Relaxed point defects in AlIn8As9 (Cmc21)

Each is one defect in a periodic cell, named by the atoms that it adds and removes. Nearby atoms may have rearranged, and its site needn't be the most stable one. Unless it was free, the lattice is the bulk crystal's, which may come from another functional.

As in place of one In atom (Al8As73In63, charge +2), relaxed in r2SCAN+rVV10:
144
Lattice="-6.3824 11.0574 6.997 -6.3824 -11.0574 6.997 12.7649 0 13.994" pbc="T T T"
As -2.128 -1.236 2.647
In 0.007 -2.506 3.477
In -2.1 1.261 3.472
As -2.041 -6.015 6.133
As -0.049 -2.594 6.121
As -2.093 1.244 6.105
As 2.131 1.223 6.108
As -4.389 4.947 6.132
As -4.358 -2.402 6.162
In -4.307 -4.965 7.018
Al -0.005 -4.902 6.985
In 2.085 -1.257 6.985
In -2.1 -1.199 7.027
In -4.215 2.46 7.016
In 0.034 2.508 6.995
In -2.131 6.098 6.963
As -6.382 6.133 9.448
As 0.006 -4.923 9.453
As -6.384 -1.23 9.466
As -2.128 -8.589 9.588
As -6.378 -8.461 9.628
As -8.404 -5.023 9.646
As -4.364 -5.019 9.645
As -2.096 -1.214 9.64
As 2.123 -1.221 9.616
As 6.382 -1.227 9.606
As -8.545 2.486 9.627
As -4.227 2.484 9.626
As 4.245 2.474 9.608
As 0.009 2.601 9.632
As -2.015 6.07 9.611
As -4.256 9.824 9.605
In -8.546 -2.522 10.422
In -4.221 -2.519 10.426
In -6.386 1.283 10.429
In -4.271 -9.806 10.475
Al -6.382 -6.16 10.494
In -2.099 -6.132 10.488
In 2.132 -6.12 10.48
In 0.028 -2.516 10.495
In 4.262 -2.499 10.461
In 6.377 1.24 10.469
In -2.083 1.271 10.517
In 2.109 1.259 10.499
Al 0.003 4.922 10.46
In -8.506 4.969 10.485
In -4.252 4.969 10.485
In -2.117 8.561 10.475
As 0.004 4.933 12.934
As -6.377 -6.138 12.955
As 0.001 -9.829 13.1
As -2.015 -6.063 13.129
As 2.026 -6.061 13.131
As 0.008 -2.596 13.135
As -8.502 -2.481 13.056
As 4.249 -2.465 13.095
As 8.538 -2.496 13.095
As -4.273 -2.449 13.06
As -10.643 1.223 13.129
As -6.396 1.217 13.055
As -2.117 1.237 13.135
As 2.131 1.233 13.135
As 6.402 1.253 13.095
As -4.376 5.004 13.126
As 4.381 4.996 13.131
As -2.143 8.585 13.105
In 6.399 -1.23 13.904
In -2.114 -8.563 13.975
In 2.116 -8.561 13.97
In -4.253 -4.925 13.962
Al 0.005 -4.915 13.969
In 4.258 -4.926 13.985
In -10.653 -1.273 13.968
In -2.106 -1.259 13.968
In 2.113 -1.254 13.996
In 10.659 -1.267 13.997
In -6.393 -1.232 13.986
In -8.504 2.513 13.955
In -4.277 2.497 13.953
In 0.009 2.521 13.977
In 4.279 2.497 13.983
In 8.512 2.518 13.982
In -2.121 6.115 13.976
In 2.131 6.116 13.971
In 0.002 9.824 13.978
As -0.006 -4.926 16.444
As 6.374 6.137 16.449
As 6.382 -1.229 16.538
As 2.131 -8.58 16.604
As -4.364 -4.985 16.611
As 4.358 -4.984 16.649
As 8.395 -4.984 16.645
As -6.384 -1.228 16.6
As -2.128 -1.229 16.603
As 2.126 -1.232 16.643
As -4.262 2.474 16.586
As 4.257 2.469 16.63
As 8.503 2.465 16.627
As -0.011 2.608 16.62
As -2.015 6.061 16.623
As 2.015 6.059 16.621
In 4.294 -2.476 17.444
In 8.463 -2.475 17.448
In 4.265 -9.799 17.491
In -2.131 -6.115 17.475
In 2.111 -6.115 17.475
Al 6.375 -6.143 17.46
In -4.265 -2.496 17.471
In -0.012 -2.509 17.464
In -6.383 1.235 17.477
In 6.375 1.191 17.454
In -2.116 1.26 17.465
In 2.087 1.267 17.457
Al -0.002 4.918 17.474
In 4.249 4.946 17.476
In 8.478 4.934 17.482
In 2.117 8.558 17.457
As 6.385 -6.157 19.933
As 0 4.932 19.953
As 4.258 -9.836 20.128
As 2.047 -6.018 20.131
As 0.054 -2.595 20.112
As -4.234 -2.469 20.103
As -2.128 1.225 20.1
As 2.092 1.243 20.093
As 4.388 4.943 20.129
As 6.381 8.444 20.13
As 4.36 -2.404 20.153
As 6.383 1.099 20.151
In 6.379 -8.575 20.987
In 4.309 -4.964 21.008
Al 0.008 -4.904 20.975
In -2.078 -1.256 20.975
In 2.101 -1.198 21.019
As 6.38 -1.234 20.974
In -0.032 2.517 20.976
In 4.211 2.458 21.007
In 2.135 6.096 20.98
Al 6.38 6.129 20.975
As -2.124 -1.221 23.607
As 2.095 -1.214 23.633
As -0.016 2.603 23.62
In -0.031 -2.512 24.487
In 2.073 1.271 24.505
